Relaxed structures: P63/mmc Tc(10-10) on I-42d ZnSnP2(101)

6 cells of Tc(10-10) on 2 of ZnSnP2(101), with [1-210] along [010]; the film is strained by +3.0% and −3.9% in the plane and +0.5% along its normal. The learned potential PET-MAD placed the film on the substrate, for up to three pairs of terminations. DFT then relaxed up to 6 Å on each side of the interface, with the rest of the substrate held and the rest of the film rigid, and the same atoms of each slab alone.

The interface (P40Sn20Tc60Zn20), relaxed in r2SCAN+rVV10:
140
Lattice="5.6306 0 0 0 12.6116 0 0 0 50.4" pbc="T T F"
P 1.626 2.097 7.257
Zn 0.043 0.63 7.735
Zn 0.43 3.7 8.464
P 1.545 5.768 8.512
P 4.13 11.84 8.564
Sn 2.813 1.265 9.308
Sn 0.311 7.521 9.739
P 1.612 9.582 9.776
P 4.363 3.159 9.979
Sn 2.852 5.058 10.568
Sn 5.618 11.353 10.566
P 1.412 0.689 11.336
P 4.161 7.052 11.378
Zn 2.757 8.938 11.808
Zn 0.03 2.533 11.863
P 1.298 4.45 12.475
P 4.097 10.756 12.485
Zn 2.815 0.032 13.111
Zn 0 6.338 13.111
P 4.223 1.867 13.63
P 1.408 8.173 13.63
Sn 2.815 3.813 14.37
Sn 0 10.119 14.37
P 4.346 5.704 15
P 1.531 12.01 15
Sn 0 1.289 15.63
Sn 2.815 7.595 15.63
P 1.408 3.234 16.37
P 4.223 9.54 16.37
Zn 0 5.07 16.889
Zn 2.815 11.376 16.889
P 4.1 0.655 17.519
P 1.285 6.961 17.519
Zn 2.815 2.546 18.149
Zn 0 8.851 18.149
P 4.223 4.381 18.669
P 1.408 10.687 18.669
Sn 0 0.021 19.408
Sn 2.815 6.327 19.408
P 1.531 1.912 20.038
P 4.346 8.218 20.038
Sn 0 3.803 20.668
Sn 2.815 10.108 20.668
P 1.408 5.748 21.408
P 4.223 12.054 21.408
Zn 2.815 1.278 21.927
Zn 0 7.584 21.927
P 4.1 3.169 22.557
P 1.285 9.475 22.557
Zn 2.815 5.059 23.187
Zn 0 11.365 23.187
P 1.408 0.589 23.707
P 4.223 6.895 23.707
Sn 0 2.535 24.447
Sn 2.815 8.841 24.447
P 1.531 4.426 25.076
P 4.346 10.732 25.076
Sn 2.815 0.011 25.706
Sn 0 6.316 25.706
P 4.223 1.956 26.446
P 1.408 8.262 26.446
Zn 2.684 3.685 26.986
Zn 0.048 10.161 27.039
P 3.945 5.653 27.403
P 1.539 11.912 27.776
Zn 0.077 1.091 28.066
Zn 3.074 7.732 28.079
P 1.363 2.907 28.831
P 4.253 9.588 28.985
Sn 5.437 4.85 29.201
P 1.431 6.725 29.44
Sn 3.606 12.275 29.513
Sn 0.556 8.816 30.552
Sn 2.41 2.172 31.138
Zn 3.414 10.084 31.304
P 1.076 11.278 31.443
P 4.172 4.969 31.485
Zn 1.71 5.871 31.493
P 4.079 7.22 31.554
P 5.267 1.916 31.794
Tc 2.689 12.363 32.748
Tc 2.56 8.189 33.021
Tc 5.45 12.44 32.994
Tc 5.5 3.949 33.097
Tc 2.658 4.072 33.072
Tc 5.43 8.314 33.135
Tc 1.279 1.861 33.782
Tc 4.115 6.141 33.837
Tc 1.291 10.367 33.78
Tc 4.005 1.9 33.854
Tc 4.089 10.333 33.868
Tc 1.234 6.131 33.967
Tc 1.214 12.426 35.31
Tc 1.272 3.984 35.431
Tc 4.071 4.034 35.355
Tc 1.221 8.231 35.43
Tc 4 8.203 35.411
Tc 4.082 12.413 35.359
Tc 5.442 1.907 36.121
Tc 2.646 10.338 36.142
Tc 5.503 10.332 36.132
Tc 2.627 1.905 36.181
Tc 2.649 6.121 36.154
Tc 5.443 6.125 36.188
Tc 2.652 4.01 37.782
Tc 5.471 3.996 37.771
Tc 2.66 8.227 37.794
Tc 5.462 8.233 37.788
Tc 2.648 12.423 37.751
Tc 5.464 12.426 37.758
Tc 1.242 1.912 38.523
Tc 4.057 1.912 38.523
Tc 1.242 6.116 38.523
Tc 4.057 6.116 38.523
Tc 1.242 10.32 38.523
Tc 4.057 10.32 38.523
Tc 1.242 4.012 40.152
Tc 4.057 4.012 40.152
Tc 1.242 8.216 40.152
Tc 4.057 8.216 40.152
Tc 1.242 12.42 40.152
Tc 4.057 12.42 40.152
Tc 2.65 1.909 40.947
Tc 5.465 1.909 40.947
Tc 2.65 6.113 40.947
Tc 5.465 6.113 40.947
Tc 2.65 10.317 40.947
Tc 5.465 10.317 40.947
Tc 2.653 4.011 42.513
Tc 5.468 4.011 42.513
Tc 2.653 8.215 42.513
Tc 5.468 8.215 42.513
Tc 2.653 12.418 42.513
Tc 5.468 12.418 42.513
Tc 1.242 1.911 43.186
Tc 4.057 1.911 43.186
Tc 1.242 6.114 43.186
Tc 4.057 6.114 43.186
Tc 1.242 10.318 43.186
Tc 4.057 10.318 43.186

The strained slab of P63/mmc Tc(10-10) alone (Tc60), relaxed in r2SCAN+rVV10:
60
Lattice="5.6306 0 0 0 12.6116 0 0 0 24" pbc="T T F"
Tc 2.691 3.986 7.006
Tc 5.507 3.986 7.006
Tc 2.691 8.19 7.006
Tc 5.506 8.19 7.006
Tc 2.691 12.393 7.006
Tc 5.507 12.393 7.006
Tc 1.285 1.884 7.675
Tc 4.1 1.884 7.675
Tc 1.286 6.088 7.675
Tc 4.102 6.088 7.675
Tc 1.287 10.292 7.675
Tc 4.102 10.292 7.675
Tc 1.284 3.985 9.249
Tc 4.099 3.986 9.249
Tc 1.284 8.189 9.248
Tc 4.099 8.189 9.249
Tc 1.284 12.393 9.249
Tc 4.099 12.393 9.249
Tc 2.692 1.884 10.009
Tc 5.507 1.884 10.009
Tc 2.692 6.088 10.009
Tc 5.507 6.088 10.009
Tc 2.692 10.292 10.009
Tc 5.508 10.291 10.009
Tc 2.692 3.985 11.649
Tc 5.508 3.985 11.649
Tc 2.692 8.189 11.649
Tc 5.507 8.189 11.649
Tc 2.692 12.393 11.649
Tc 5.507 12.393 11.649
Tc 1.284 1.884 12.374
Tc 4.1 1.884 12.374
Tc 1.284 6.088 12.374
Tc 4.1 6.088 12.374
Tc 1.284 10.292 12.374
Tc 4.1 10.292 12.374
Tc 1.284 3.984 14.004
Tc 4.099 3.984 14.004
Tc 1.284 8.188 14.004
Tc 4.099 8.188 14.004
Tc 1.284 12.392 14.004
Tc 4.099 12.392 14.004
Tc 2.692 1.881 14.799
Tc 5.507 1.881 14.799
Tc 2.692 6.085 14.799
Tc 5.507 6.085 14.799
Tc 2.692 10.289 14.799
Tc 5.507 10.289 14.799
Tc 2.695 3.983 16.365
Tc 5.511 3.983 16.365
Tc 2.695 8.187 16.365
Tc 5.511 8.187 16.365
Tc 2.695 12.391 16.365
Tc 5.511 12.391 16.365
Tc 1.284 1.883 17.038
Tc 4.1 1.883 17.038
Tc 1.284 6.086 17.038
Tc 4.1 6.086 17.038
Tc 1.284 10.29 17.038
Tc 4.1 10.29 17.038

The interface (P40Sn20Tc60Zn20), relaxed in r2SCAN+rVV10:
140
Lattice="5.6306 0 0 0 12.6116 0 0 0 50.4" pbc="T T F"
P 3.436 7.502 7.351
P 4.135 11.939 8.099
P 1.857 6.051 8.213
Zn 2.985 9.81 8.161
Zn 0.897 3.569 8.32
Sn 2.649 1.422 8.791
Sn 5.453 7.52 8.998
P 4.492 3.18 9.576
P 1.253 9.507 9.662
Sn 5.478 11.521 10.195
Sn 2.96 5.093 10.337
P 1.448 0.72 10.968
P 4.223 7.065 11.126
Zn 0.043 2.511 11.539
Zn 2.73 8.911 11.493
P 1.301 4.44 12.142
P 4.07 10.764 12.161
Zn 2.815 0.032 12.793
Zn 0 6.338 12.793
P 4.223 1.867 13.313
P 1.408 8.173 13.313
Sn 2.815 3.813 14.053
Sn 0 10.119 14.053
P 4.346 5.704 14.683
P 1.531 12.01 14.683
Sn 0 1.289 15.312
Sn 2.815 7.595 15.312
P 1.408 3.234 16.052
P 4.223 9.54 16.052
Zn 0 5.07 16.572
Zn 2.815 11.376 16.572
P 4.1 0.655 17.202
P 1.285 6.961 17.202
Zn 2.815 2.546 17.832
Zn 0 8.851 17.832
P 4.223 4.381 18.351
P 1.408 10.687 18.351
Sn 0 0.021 19.091
Sn 2.815 6.327 19.091
P 1.531 1.912 19.721
P 4.346 8.218 19.721
Sn 0 3.803 20.351
Sn 2.815 10.108 20.351
P 1.408 5.748 21.091
P 4.223 12.054 21.091
Zn 2.815 1.278 21.61
Zn 0 7.584 21.61
P 4.1 3.169 22.24
P 1.285 9.475 22.24
Zn 2.815 5.059 22.87
Zn 0 11.365 22.87
P 1.408 0.589 23.389
P 4.223 6.895 23.389
Sn 0 2.535 24.129
Sn 2.815 8.841 24.129
P 1.531 4.426 24.759
P 4.346 10.732 24.759
Sn 2.815 0.011 25.389
Sn 0 6.316 25.389
P 4.223 1.956 26.129
P 1.408 8.262 26.129
Zn 0.063 10.121 26.639
Zn 2.767 3.74 26.653
P 4.068 5.629 27.216
P 1.265 12.036 27.34
Zn 2.948 7.634 27.721
Zn 5.619 1.302 28.079
P 4.249 9.451 28.361
P 1.556 3.026 28.58
Sn 0.11 5.029 29.002
Sn 2.867 11.359 29.185
P 1.326 7.171 29.329
P 4.466 0.478 30.363
Sn 4.929 8.29 30.52
Sn 2.865 2.913 30.906
P 4.568 5.647 31.189
Zn 5.481 11.141 31.156
Zn 2.435 6.9 31.256
P 2.065 10.323 31.401
P 0.14 2.79 31.612
Tc 3.186 0.592 32.606
Tc 0.277 0.686 32.722
Tc 0.435 9.159 32.795
Tc 0.356 4.802 32.868
Tc 3.121 4.885 32.856
Tc 3.212 8.985 32.857
Tc 4.684 6.979 33.549
Tc 1.749 2.68 33.587
Tc 4.482 2.736 33.642
Tc 1.861 11.292 33.582
Tc 1.796 6.97 33.717
Tc 4.633 11.129 33.656
Tc 4.586 0.631 35.043
Tc 4.588 4.887 35.126
Tc 1.81 9.102 35.144
Tc 1.72 0.662 35.161
Tc 1.771 4.79 35.232
Tc 4.616 9.026 35.191
Tc 0.302 2.737 35.896
Tc 0.358 6.952 35.94
Tc 3.171 6.968 35.911
Tc 0.361 11.166 35.926
Tc 3.169 11.166 35.928
Tc 3.158 2.745 35.961
Tc 0.369 0.649 37.54
Tc 3.168 0.644 37.528
Tc 0.355 4.845 37.553
Tc 3.177 4.859 37.556
Tc 0.367 9.056 37.551
Tc 3.186 9.06 37.559
Tc 1.772 2.748 38.294
Tc 4.587 2.748 38.294
Tc 1.772 6.952 38.294
Tc 4.587 6.952 38.294
Tc 1.772 11.156 38.294
Tc 4.587 11.156 38.294
Tc 1.771 0.645 39.923
Tc 4.586 0.645 39.923
Tc 1.771 4.849 39.923
Tc 4.586 4.849 39.923
Tc 1.771 9.052 39.923
Tc 4.586 9.052 39.923
Tc 0.364 2.745 40.718
Tc 3.179 2.745 40.718
Tc 0.364 6.949 40.718
Tc 3.179 6.949 40.718
Tc 0.364 11.153 40.718
Tc 3.179 11.153 40.718
Tc 0.367 0.643 42.285
Tc 3.183 0.643 42.285
Tc 0.367 4.847 42.285
Tc 3.183 4.847 42.285
Tc 0.367 9.051 42.285
Tc 3.183 9.051 42.285
Tc 1.772 2.747 42.957
Tc 4.587 2.747 42.957
Tc 1.772 6.95 42.957
Tc 4.587 6.95 42.957
Tc 1.772 11.154 42.957
Tc 4.587 11.154 42.957
